Relaxed surfaces of Sc5Ta2B13 (Cmcm)

Miller indices refer to the conventional cell with roughly a = 3.4 Å, b = 74.0 Å, c = 3.1 Å. A slab's termination, or an adsorbate's site, needn't be the most stable one. Unless it was free, the lattice is the bulk crystal's, which may come from another functional.

A (111) slab (130 B, 50 Sc and 20 Ta atoms), relaxed in r2SCAN:
200
Lattice="4.6625 0 0 -1.2842 36.8299 0 0 0 26.328" pbc="T T F"
Sc 3.097 27.167 7.553
B 0.909 20.818 7.668
B 0.883 22.477 7.661
Sc 3.066 32.65 7.732
Ta 3.186 21.654 7.782
B 0.729 26.35 7.761
B 0.705 27.968 7.805
Sc 4.35 1.279 7.91
B 0.682 31.835 7.927
B 0.681 33.447 7.981
B 1.965 0.467 8.106
Sc 4.368 6.744 8.084
B 1.967 2.078 8.158
B 1.976 5.935 8.283
B 1.984 7.547 8.332
Sc -0.231 12.282 8.308
B 2.09 11.433 8.484
B -0.196 19.753 8.478
B 2.165 13.077 8.592
B 2.172 16.751 8.636
B -0.233 23.478 8.617
Sc 2.051 24.389 8.607
Ta -0.191 17.356 8.68
Ta 2.164 19.147 8.716
B -0.274 25.311 8.704
B -0.322 28.981 8.788
Sc 1.971 29.878 8.759
B -0.336 30.767 8.846
Sc 1.962 35.344 8.941
B -0.34 34.448 8.971
B -0.34 36.235 9.031
B 0.947 3.082 9.146
Sc 3.252 3.974 9.116
B 0.952 4.866 9.2
B 0.978 8.558 9.314
Sc 3.288 9.454 9.266
B 1.015 10.371 9.389
B 1.026 13.947 9.574
B 1.05 15.682 9.553
Ta 3.377 14.838 9.685
B 3.374 20.804 9.873
Ta 1.039 21.685 9.917
B 3.356 22.583 9.854
B 3.323 26.198 9.882
B 3.309 28.02 9.933
Sc 1.006 27.111 9.99
B 3.294 31.66 10.054
B 3.293 33.482 10.115
B 4.575 0.294 10.234
Sc 0.984 32.573 10.168
Sc 2.266 1.203 10.346
B 4.578 2.117 10.293
B -0.076 5.758 10.402
Sc 2.28 6.662 10.519
B -0.069 7.586 10.461
B -0.032 11.191 10.614
Sc 2.299 12.104 10.742
B -0.02 12.987 10.717
B 0.003 16.615 10.855
Ta 2.323 17.328 10.912
Ta -0.015 19.115 10.917
B 2.312 19.826 10.955
B 2.288 23.48 11.006
Sc -0.039 24.368 10.992
B 2.281 25.279 11.033
B 2.263 28.905 11.14
Sc -0.071 29.809 11.15
B 2.26 30.711 11.2
B 2.257 34.363 11.32
Sc -0.076 35.266 11.328
B 2.257 36.17 11.378
B 3.543 2.996 11.494
Sc 1.213 3.896 11.503
B 3.547 4.802 11.553
B 3.56 8.446 11.671
Sc 1.23 9.35 11.679
B 3.568 10.235 11.736
B 3.576 13.831 11.887
Ta 1.233 14.729 11.887
B 3.586 15.607 11.943
B 1.237 20.774 12.124
Ta 3.553 21.661 12.137
B 1.24 22.56 12.161
B 1.233 26.157 12.25
Sc 3.559 27.053 12.268
B 1.23 27.962 12.303
B 1.231 31.588 12.425
Sc -1.11 32.5 12.444
B 1.23 33.409 12.483
B 2.515 0.216 12.601
Sc 0.177 1.129 12.621
B 2.515 2.041 12.66
B 2.516 5.674 12.775
Sc 0.182 6.582 12.795
B 2.521 7.491 12.837
B 2.525 11.089 12.957
Sc 0.187 12.007 12.992
B 2.528 12.903 13.023
B 2.521 16.54 13.123
Ta 0.181 17.255 13.143
Ta 2.526 19.064 13.185
B 0.186 19.779 13.205
B 0.179 23.416 13.305
Sc 2.52 24.311 13.336
B 0.182 25.23 13.371
B 0.186 28.828 13.491
Sc 2.526 29.737 13.533
B 0.191 30.644 13.553
B 0.192 34.278 13.668
Sc 2.53 35.19 13.707
B 0.192 36.103 13.727
B 1.478 2.91 13.845
Sc 3.817 3.819 13.884
B 1.477 4.731 13.903
B 1.478 8.357 14.025
Sc 3.811 9.266 14.06
B 1.474 10.162 14.078
B 1.467 13.759 14.167
Ta 3.816 14.658 14.191
B 1.471 15.545 14.204
B 3.784 20.712 14.385
Ta 1.474 21.59 14.441
B 3.794 22.488 14.441
B -0.86 26.084 14.592
Sc 1.477 26.969 14.649
B -0.853 27.873 14.657
B -0.84 31.517 14.775
Sc 1.494 32.423 14.825
B -0.836 33.323 14.834
B 0.451 0.149 14.95
Sc 2.783 1.053 15
B 0.45 1.956 15.008
B 0.447 5.608 15.128
Sc 2.778 6.509 15.178
B 0.445 7.414 15.188
B 0.426 11.04 15.295
Sc 2.746 11.951 15.336
B 0.419 12.839 15.322
B 0.396 16.492 15.373
Ta 2.722 17.204 15.411
Ta 0.385 18.991 15.416
B 2.704 19.704 15.473
B 2.728 23.332 15.611
Sc 0.408 24.214 15.586
B 2.739 25.128 15.714
Sc 0.428 29.657 15.809
B 2.777 28.732 15.867
B 2.784 30.561 15.926
B 2.792 34.201 16.035
Sc 0.441 35.116 15.982
B 2.794 36.025 16.094
B 4.077 2.836 16.213
Sc 1.724 3.746 16.16
B 4.076 4.659 16.274
Sc 1.701 9.208 16.338
B 4.061 8.299 16.395
B 4.047 10.12 16.446
Ta 1.668 14.633 16.411
B 4.014 13.736 16.474
B 3.996 15.515 16.455
Ta -0.67 21.481 16.643
B 1.657 20.636 16.775
B 1.682 22.372 16.754
B 1.692 25.948 16.939
B 1.729 27.761 17.014
Sc -0.58 26.865 17.062
B 1.755 31.453 17.128
Sc -0.545 32.345 17.212
B 1.76 33.237 17.182
B 3.048 0.083 17.297
Sc 0.745 0.975 17.387
B 3.047 1.871 17.357
B 3.043 5.552 17.482
B 3.029 7.338 17.54
Sc 0.736 6.441 17.569
B 2.981 11.008 17.624
Ta 0.544 17.171 17.612
Ta 2.898 18.962 17.648
Sc 0.656 11.93 17.721
B 2.94 12.84 17.711
B 0.536 19.567 17.692
B 0.542 23.242 17.736
B 2.903 16.566 17.85
B 0.617 24.886 17.844
Sc 2.938 24.037 18.02
B 0.723 28.772 17.996
B 0.731 30.384 18.045
Sc 3.001 29.575 18.244
B 0.74 34.24 18.17
B 0.742 35.852 18.222
B 2.027 2.872 18.347
B 2.026 4.483 18.401
Sc 3.019 35.04 18.418
B 2.002 8.351 18.523
Ta -0.479 14.665 18.546
Sc 4.304 3.669 18.596
B 1.978 9.969 18.567
B 1.824 13.842 18.667
B 1.798 15.501 18.66
Sc 4.273 9.152 18.775
